Relaxed structures from a DFT study of the aqueous cleavage of the V-O bond of VO(OH)2-OVO(OH)2 (a cluster model of V2O5) by H3PO4; 3 further explicit waters

They can include metastable forms and fragments. Learned potentials proposed many of the starting structures.

The reactants' complex (13 H, 14 O, 1 P and 2 V atoms, singlet), relaxed in B3LYP-D4 in a continuum of water:
30
pbc="F F F"
O 2.406 -1.492 0.99
V 0.923 -2.007 0.733
O -0.209 -1.023 1.686
O 0.757 -3.702 1.199
O 0.517 -1.821 -0.954
V 0.019 -0.633 -2.242
O 1.038 -0.73 -3.477
O -1.682 -0.992 -2.759
O 0.035 0.899 -1.597
O -2.622 -0.852 0.641
P -3.139 0.535 0.105
O -4.256 1.115 0.876
O -1.897 1.516 0.087
O -3.563 0.257 -1.386
O 0.139 1.603 2.023
O 3.785 0.718 0.018
O 1.674 2.118 -0.034
H 0.026 -0.092 1.963
H 1.5 -4.198 1.588
H -1.872 -1.387 -3.626
H -2.888 -0.241 -1.942
H -1.71 -0.89 1.063
H 1.086 1.671 -0.735
H -1.165 1.278 -0.567
H 0.165 2.086 2.864
H -0.73 1.793 1.61
H 2.561 1.578 0.01
H 4.462 1.039 0.634
H 1.178 1.981 0.837
H 3.461 -0.129 0.395

The products' complex (13 H, 14 O, 1 P and 2 V atoms, singlet), relaxed in B3LYP-D4 in a continuum of water:
30
pbc="F F F"
O 3.582 -2.963 -2.346
V 2.642 -2.036 -1.474
O 1.814 -3.033 -0.29
O 3.627 -0.826 -0.672
O 1.405 -1.201 -2.506
V 0.578 0.133 1.505
O 0.224 0.701 2.976
O 0.666 -1.491 1.549
O 2.146 0.802 0.851
O -1.078 1.508 -1.95
P -1.53 0.384 -0.959
O -3.013 0.381 -0.781
O -1.075 -1.007 -1.532
O -0.783 0.649 0.374
O -4.05 1.009 1.408
O 1.496 1.585 -1.926
O -2.564 0.8 3.431
H 1.331 -2.5 0.413
H 3.129 -0.196 -0.068
H -2.775 -0.008 3.926
H 2.565 1.564 1.287
H -0.057 1.628 -1.974
H -4.317 1.944 1.357
H -0.138 -1.065 -1.885
H 1.378 -1.374 -3.464
H -3.592 0.752 0.497
H 1.74 1.507 -0.982
H 1.627 0.675 -2.266
H -3.387 0.907 2.213
H -1.591 0.771 3.287

An intermediate (13 H, 14 O, 1 P and 2 V atoms, singlet), relaxed in B3LYP-D4 in a continuum of water:
30
pbc="F F F"
O 2.289 2.04 -3.748
V 1.148 1.606 -2.749
O -0.421 1.559 -3.593
O 1.022 2.772 -1.397
O 1.505 0.025 -2.104
V 1.106 -0.864 -0.561
O 2.243 -0.573 0.557
O -2.723 1.806 -2.076
O 0.96 -2.46 -0.8
O -1.208 0.417 2.401
P -1.042 0.887 0.996
O -0.52 -0.212 0.022
O -0.011 2.079 0.968
O -2.409 1.374 0.423
O -0.364 -1.902 3.079
O 2.189 -1.721 3.043
O -0.841 -3.501 1.119
H -0.503 1.819 -4.528
H 1.613 3.543 -1.338
H -3.365 1.169 -2.428
H -0.2 -3.267 0.412
H 2.548 -1.101 3.696
H -0.657 -4.428 1.34
H 0.339 2.35 0.071
H -0.721 -0.98 2.813
H 0.662 -1.824 3.121
H -1.915 1.693 -2.627
H -0.573 -2.553 2.313
H -2.485 1.541 -0.589
H 2.332 -1.294 2.164

An intermediate (13 H, 14 O, 1 P and 2 V atoms, singlet), relaxed in B3LYP-D4 in a continuum of water:
30
pbc="F F F"
O -0.661 2.604 -2.687
V -0.295 1.009 -2.789
O -1.776 0.052 -2.364
O 0.269 0.638 -4.246
O 1.031 0.678 -1.49
V 1.685 -1.117 -0.81
O 1.818 -2.871 0.319
O 1.459 -1.914 -2.192
O 3.232 -0.71 -0.643
O -1.555 0.207 1.894
P -0.028 0.327 1.53
O 0.336 -0.811 0.569
O 0.308 1.689 0.971
O 0.7 0.088 2.898
O -1.491 3.03 -0.231
O -3.047 0.961 -0.173
O 1.987 -2.218 2.952
H -1.949 -0.795 -2.809
H 1.185 -0.791 2.971
H 1.913 -2.689 1.293
H 1.589 -2.875 3.546
H -2.183 0.439 1.146
H -4.016 0.925 -0.187
H 2.553 -3.456 0.07
H -1.186 2.999 -1.198
H -2.249 2.354 -0.191
H -2.717 0.528 -1.005
H -0.736 2.565 0.301
H 0.92 1.271 -0.704
H 2.904 -2.118 3.259

A reactant or product on its own (4 H, 7 O, 1 P and 1 V atoms, singlet), relaxed in B3LYP-D4 in a continuum of water:
13
pbc="F F F"
O -0.961 -0.331 -2.334
P -0.599 -1.121 -1.149
O -1.852 -1.933 -0.621
O 0.542 -2.161 -1.504
O -0.067 -0.332 0.092
V 0.41 1.322 0.68
O 0.051 2.375 -0.425
O 2.139 1.349 0.993
O -0.459 1.681 2.164
H -1.726 -2.439 0.201
H 0.9 -2.68 -0.762
H 2.751 1.884 0.454
H -1.13 2.387 2.212
